Relaxed surfaces of CuFeO2 (R-3m)

Miller indices refer to the conventional cell with roughly a = 3.0 Å, c = 17.2 Å. A slab's termination, or an adsorbate's site, needn't be the most stable one. Unless it was free, the lattice is the bulk crystal's, which may come from another functional.

A (01-12) slab with O added as an adsorbate (8 Cu, 8 Fe and 17 O atoms, net moment 1.7 μB), relaxed in r2SCAN with the first 18 atoms held:
33
Lattice="6.0889 0 0 3.0445 5.953 0 0 0 22.6925" pbc="T T F"
O 4.595 3.469 5.903
O 7.639 3.469 5.903
Fe 3.069 2.481 6.467
Fe 6.114 2.481 6.467
Cu 4.578 5.206 6.451
Cu 7.623 5.206 6.451
O 1.519 1.042 6.807
O 4.564 1.042 6.807
O 3.033 2.671 8.402
O 6.078 2.671 8.402
Fe 1.521 1.343 8.793
Fe 4.565 1.343 8.793
Cu 3.037 4.415 8.915
Cu 6.082 4.415 8.915
O 3.038 0.215 9.391
O 6.082 0.215 9.391
O 1.529 1.929 10.801
O 4.573 1.929 10.801
Cu 7.616 3.676 11.274
Fe 3.04 0.734 11.393
Fe 6.117 0.741 11.394
Cu 4.579 3.681 11.364
O 7.636 5.418 11.772
O 4.571 5.444 11.885
O 3.09 1.149 13.327
O 6.052 1.148 13.327
Cu 3.133 2.937 13.673
Cu 5.998 2.936 13.67
Fe 7.608 5.661 13.74
Fe 4.561 5.876 13.969
O 3.069 4.669 14.175
O 6.055 4.668 14.166
O 1.522 0.581 15.438

A (01-12) slab with O added as an adsorbate (8 Cu, 8 Fe and 17 O atoms, net moment 0.1 μB), relaxed in r2SCAN with the first 18 atoms held:
33
Lattice="6.0889 0 0 3.0445 5.953 0 0 0 22.6925" pbc="T T F"
O 4.595 3.469 5.903
O 7.639 3.469 5.903
Fe 3.069 2.481 6.467
Fe 6.114 2.481 6.467
Cu 4.578 5.206 6.451
Cu 7.623 5.206 6.451
O 1.519 1.042 6.807
O 4.564 1.042 6.807
O 3.033 2.671 8.402
O 6.078 2.671 8.402
Fe 1.521 1.343 8.793
Fe 4.565 1.343 8.793
Cu 3.037 4.415 8.915
Cu 6.082 4.415 8.915
O 3.038 0.215 9.391
O 6.082 0.215 9.391
O 1.529 1.929 10.801
O 4.573 1.929 10.801
Cu 7.617 3.707 11.217
Cu 4.577 3.692 11.273
Fe 3.054 0.792 11.433
Fe 6.094 0.789 11.417
O 7.638 5.473 11.718
O 4.585 5.427 11.843
O 7.599 3.315 13.156
O 3.123 1.044 13.426
O 6.009 1.043 13.436
Fe 7.602 5.293 13.71
Cu 3.269 2.857 13.845
Cu 5.851 2.857 13.843
Fe 4.556 5.759 13.8
O 3.195 4.634 14.423
O 5.921 4.638 14.423

A (01-12) slab with OH added as an adsorbate (8 Cu, 8 Fe, 1 H and 17 O atoms, net moment 1 μB), relaxed in r2SCAN with the first 18 atoms held:
34
Lattice="6.0889 0 0 3.0445 5.953 0 0 0 22.6925" pbc="T T F"
O 4.595 3.469 5.903
O 7.639 3.469 5.903
Fe 3.069 2.481 6.467
Fe 6.114 2.481 6.467
Cu 4.578 5.206 6.451
Cu 7.623 5.206 6.451
O 1.519 1.042 6.807
O 4.564 1.042 6.807
O 3.033 2.671 8.402
O 6.078 2.671 8.402
Fe 1.521 1.343 8.793
Fe 4.565 1.343 8.793
Cu 3.037 4.415 8.915
Cu 6.082 4.415 8.915
O 3.038 0.215 9.391
O 6.082 0.215 9.391
O 1.529 1.929 10.801
O 4.573 1.929 10.801
Cu 7.624 3.686 11.209
Cu 4.562 3.686 11.323
Fe 3.053 0.779 11.385
Fe 6.092 0.784 11.394
O 7.62 5.392 11.784
O 4.577 5.44 11.855
O 3.123 1.112 13.348
O 6.004 1.12 13.321
Fe 7.591 5.606 13.721
Fe 4.551 5.797 13.813
Cu 3.105 2.871 13.965
Cu 5.994 2.86 13.983
O 3.078 4.692 14.321
O 6.009 4.684 14.33
O 1.491 2.326 15.068
H 1.489 2.829 15.891

A (01-12) slab (8 Cu, 8 Fe and 16 O atoms), relaxed in r2SCAN with the first 18 atoms held:
32
Lattice="6.0889 0 0 3.0445 5.953 0 0 0 22.6925" pbc="T T F"
O 4.595 3.469 5.903
O 7.639 3.469 5.903
Fe 3.069 2.481 6.467
Fe 6.114 2.481 6.467
Cu 4.578 5.206 6.451
Cu 7.623 5.206 6.451
O 1.519 1.042 6.807
O 4.564 1.042 6.807
O 3.033 2.671 8.402
O 6.078 2.671 8.402
Fe 1.521 1.343 8.793
Fe 4.565 1.343 8.793
Cu 3.037 4.415 8.915
Cu 6.082 4.415 8.915
O 3.038 0.215 9.391
O 6.082 0.215 9.391
O 1.529 1.929 10.801
O 4.573 1.929 10.801
Cu 4.573 3.684 11.273
Cu 7.617 3.684 11.273
Fe 3.046 0.801 11.399
Fe 6.09 0.801 11.399
O 4.575 5.426 11.791
O 7.619 5.426 11.791
O 3.047 1.101 13.387
O 6.091 1.1 13.387
Cu 3.032 2.889 13.745
Cu 6.076 2.889 13.744
Fe 4.541 5.614 13.726
Fe 7.586 5.614 13.726
O 3.016 4.626 14.29
O 6.061 4.626 14.289

A (01-12) slab (8 Cu, 8 Fe and 16 O atoms), relaxed in HSE06+D4 with the first 18 atoms held:
32
Lattice="6.0889 0 0 3.0445 5.953 0 0 0 22.6925" pbc="T T F"
O 4.595 3.469 5.903
O 7.639 3.469 5.903
Fe 3.069 2.481 6.467
Fe 6.114 2.481 6.467
Cu 4.578 5.206 6.451
Cu 7.623 5.206 6.451
O 1.519 1.042 6.807
O 4.564 1.042 6.807
O 3.033 2.671 8.402
O 6.078 2.671 8.402
Fe 1.521 1.343 8.793
Fe 4.565 1.343 8.793
Cu 3.037 4.415 8.915
Cu 6.082 4.415 8.915
O 3.038 0.215 9.391
O 6.082 0.215 9.391
O 1.529 1.929 10.801
O 4.573 1.929 10.801
Cu 4.57 3.69 11.272
Cu 7.615 3.69 11.272
Fe 3.046 0.798 11.385
Fe 6.091 0.798 11.385
O 4.573 5.441 11.786
O 7.617 5.441 11.786
O 3.042 1.094 13.362
O 6.087 1.094 13.362
Fe 4.538 5.629 13.71
Fe 7.583 5.629 13.71
Cu 3.027 2.884 13.77
Cu 6.072 2.884 13.77
O 3.014 4.646 14.275
O 6.059 4.646 14.275

A (01-12) slab with OH added as an adsorbate (8 Cu, 8 Fe, 1 H and 17 O atoms, net moment 1 μB), relaxed in HSE06+D4 with the first 18 atoms held:
34
Lattice="6.0889 0 0 3.0445 5.953 0 0 0 22.6925" pbc="T T F"
O 4.595 3.469 5.903
O 7.639 3.469 5.903
Fe 3.069 2.481 6.467
Fe 6.114 2.481 6.467
Cu 4.578 5.206 6.451
Cu 7.623 5.206 6.451
O 1.519 1.042 6.807
O 4.564 1.042 6.807
O 3.033 2.671 8.402
O 6.078 2.671 8.402
Fe 1.521 1.343 8.793
Fe 4.565 1.343 8.793
Cu 3.037 4.415 8.915
Cu 6.082 4.415 8.915
O 3.038 0.215 9.391
O 6.082 0.215 9.391
O 1.529 1.929 10.801
O 4.573 1.929 10.801
Cu 4.575 3.668 11.256
Cu 7.614 3.708 11.319
Fe 3.071 0.74 11.385
Fe 6.089 0.739 11.374
O 4.579 5.394 11.768
O 7.623 5.474 11.877
O 6.21 1.133 13.306
O 2.923 1.152 13.293
Fe 4.558 5.612 13.694
Cu 2.856 2.883 13.845
Cu 6.267 2.881 13.786
Fe 7.597 5.87 14.015
O 6.093 4.63 14.234
O 3.012 4.647 14.278
O 4.435 1.148 15.433
H 4.876 0.975 16.267
